Relaxed crystal structures

Mn3MoO6 (R-3m), relaxed in r2SCAN+U:
{"group": "R-3m", "cell": {"a": 6.092, "c": 29.482}, "sites": [["Mn", "18h", 0.1718, 0.8282, 0.0386], ["Mo", "6c", 0, 0, 0.2343], ["O", "3a", 0, 0, 0], ["O", "9e", 0.5, 0, 0], ["O", "18h", 0.8304, 0.1696, 0.08], ["O", "6c", 0, 0, 0.1771]]}

TbMnWO6 (P21), relaxed in r2SCAN+U:
{"group": "P2_1", "cell": {"a": 5.15, "b": 5.27, "c": 8.118, "beta": 90.08}, "sites": [["Tb", "2a", 0.7395, 0.02, 0], ["Mn", "2a", 0.7395, 0.4701, 0.2638], ["W", "2a", 0.2377, -0.0336, 0.278], ["O", "2a", 0.8347, 0.4462, 0.986], ["O", "2a", 0.6623, 0.4899, 0.5165], ["O", "2a", 0.4575, 0.2492, 0.1904], ["O", "2a", 0.9432, 0.1626, 0.2734], ["O", "2a", 0.0584, 0.6601, 0.274], ["O", "2a", 0.5379, 0.7545, 0.1918]]}

TbMnMoO6 (C2/m), relaxed in r2SCAN+U:
{"group": "C2/m", "cell": {"a": 28.487, "b": 3.816, "c": 3.862, "beta": 90.87}, "sites": [["Tb", "4i", 0.097, 0, 0.3112], ["Mn", "4i", 0.4642, 0, 0.2445], ["Mo", "4i", 0.3222, 0, 0.2529], ["O", "4i", 0.0463, 0, 0.7718], ["O", "4i", 0.162, 0, 0.7355], ["O", "4i", 0.2638, 0, 0.2514], ["O", "4i", 0.3402, 0, 0.7646], ["O", "4i", 0.4002, 0, 0.3098], ["O", "4i", 0.4664, 0, 0.7471]]}

TbMnCrO6 (Cmcm), relaxed in r2SCAN+U:
{"group": "Cmcm", "cell": {"a": 3.681, "b": 30.157, "c": 3.625}, "sites": [["Tb", "4c", 0, 0.1052, 0.25], ["Mn", "4c", 0, 0.4636, 0.25], ["Cr", "4c", 0, 0.3246, 0.25], ["O", "4c", 0, 0.2737, 0.25], ["O", "4c", 0, 0.4026, 0.25], ["O", "4c", 0, 0.529, 0.25], ["O", "4c", 0, 0.6569, 0.25], ["O", "4c", 0, 0.8418, 0.25], ["O", "4c", 0, 0.9526, 0.25]]}

Na2Mn5O10 (C2/m), relaxed in r2SCAN+U:
{"group": "C2/m", "cell": {"a": 13.708, "b": 2.875, "c": 9.821, "beta": 101.1}, "sites": [["Na", "4i", 0.188, 0.5, 0.1998], ["Mn", "2a", 0, 0, 0], ["Mn", "4i", -0.0277, 0.5, 0.2622], ["Mn", "4i", 0.1625, 0, 0.5274], ["O", "4i", 0.0869, 0.5, 0.9745], ["O", "4i", 0.0469, 0, 0.1955], ["O", "4i", 0.1079, 0, 0.6911], ["O", "4i", 0.0874, 0.5, 0.4439], ["O", "4i", 0.2523, 0.5, 0.6089]]}

TbMnWO6 (Pna21), relaxed in r2SCAN+U:
{"group": "Pna2_1", "cell": {"a": 11.168, "b": 5.175, "c": 7.25}, "sites": [["Tb", "4a", 0.4584, 0.0416, 0.25], ["W", "4a", 0.3527, 0.5394, 0.5071], ["Mn", "4a", 0.3627, 0.5364, 0.9976], ["O", "4a", 0.3017, 0.8601, 0.4317], ["O", "4a", 0.2897, 0.8811, 0.0616], ["O", "4a", 0.5226, 0.7313, 0.4619], ["O", "4a", 0.5384, 0.746, 0.0434], ["O", "4a", 0.6191, 0.3384, 0.2515], ["O", "4a", 0.3555, 0.4291, 0.2521]]}

TbMnWO6 (P21/c), relaxed in r2SCAN+U:
{"group": "P2_1/c", "cell": {"a": 5.269, "b": 14.509, "c": 5.512, "beta": 90.49}, "sites": [["Tb", "4e", 0.7709, -0.0001, 0.2276], ["W", "4e", 0.3376, 0.1651, 0.3405], ["Mn", "4e", 0.8061, 0.1682, 0.6886], ["O", "4e", 0.4235, 0.0909, 0.0965], ["O", "4e", 0.9177, 0.087, 0.9163], ["O", "4e", 0.0561, 0.0948, 0.4408], ["O", "4e", 0.5313, 0.0869, 0.5724], ["O", "4e", 0.1917, 0.2603, 0.1669], ["O", "4e", 0.6492, 0.2663, 0.9064]]}

TbGaWO6 (P21), no spin, relaxed in r2SCAN+U:
{"group": "P2_1", "cell": {"a": 5.233, "b": 5.321, "c": 7.757, "beta": 90.49}, "sites": [["Tb", "2a", 0.24, 0, 0.0012], ["Ga", "2a", 0.2474, 0.5414, 0.7435], ["W", "2a", 0.259, 0.5484, 0.2822], ["O", "2a", 0.031, 0.2621, 0.8084], ["O", "2a", 0.041, 0.2765, 0.1941], ["O", "2a", 0.1743, 0.532, 0.5019], ["O", "2a", 0.3346, 0.5709, 0.9981], ["O", "2a", 0.4376, 0.8505, 0.2732], ["O", "2a", 0.4525, 0.8567, 0.7259]]}

TbMnWO6 (P1), relaxed in r2SCAN+U:
{"group": "P1", "cell": {"a": 5.319, "b": 5.427, "c": 7.72, "alpha": 89.65, "beta": 89.1, "gamma": 87.4}, "sites": [["Tb", "1a", 0, 0, 0], ["Tb", "1a", 0.4752, 0.4942, 0.996], ["Mn", "1a", 0.4955, 0.9521, 0.2504], ["Mn", "1a", 0.9847, 0.451, 0.7464], ["W", "1a", 0.4916, 0.9437, 0.7144], ["W", "1a", 0.9837, 0.448, 0.2839], ["O", "1a", 0.0666, 0.4628, 0.5045], ["O", "1a", 0.1812, 0.7011, 0.1845], ["O", "1a", 0.222, 0.7449, 0.8135], ["O", "1a", 0.2769, 0.2313, 0.1859], ["O", "1a", 0.2795, 0.2208, 0.8055], ["O", "1a", 0.4135, 0.9695, 0.4932], ["O", "1a", 0.5797, 0.9153, 0.0123], ["O", "1a", 0.6704, 0.6357, 0.7236], ["O", "1a", 0.6885, 0.6351, 0.2767], ["O", "1a", 0.778, 0.1082, 0.7329], ["O", "1a", 0.8224, 0.1562, 0.2662], ["O", "1a", 0.8987, 0.4209, 0.9852]]}

TbMnWO6 (P21), relaxed in r2SCAN+U:
{"group": "P2_1", "cell": {"a": 5.326, "b": 5.412, "c": 7.706, "beta": 88.95}, "sites": [["Tb", "2a", 0.7636, 0, 0.0021], ["Mn", "2a", 0.2563, 0.956, 0.2514], ["W", "2a", 0.7463, 0.4499, 0.286], ["O", "2a", 0.9506, 0.712, 0.1889], ["O", "2a", 0.0277, 0.24, 0.1862], ["O", "2a", 0.456, 0.6258, 0.2722], ["O", "2a", 0.5783, 0.1502, 0.2707], ["O", "2a", 0.1741, 0.9708, 0.4925], ["O", "2a", 0.3404, 0.9224, 0.0155]]}
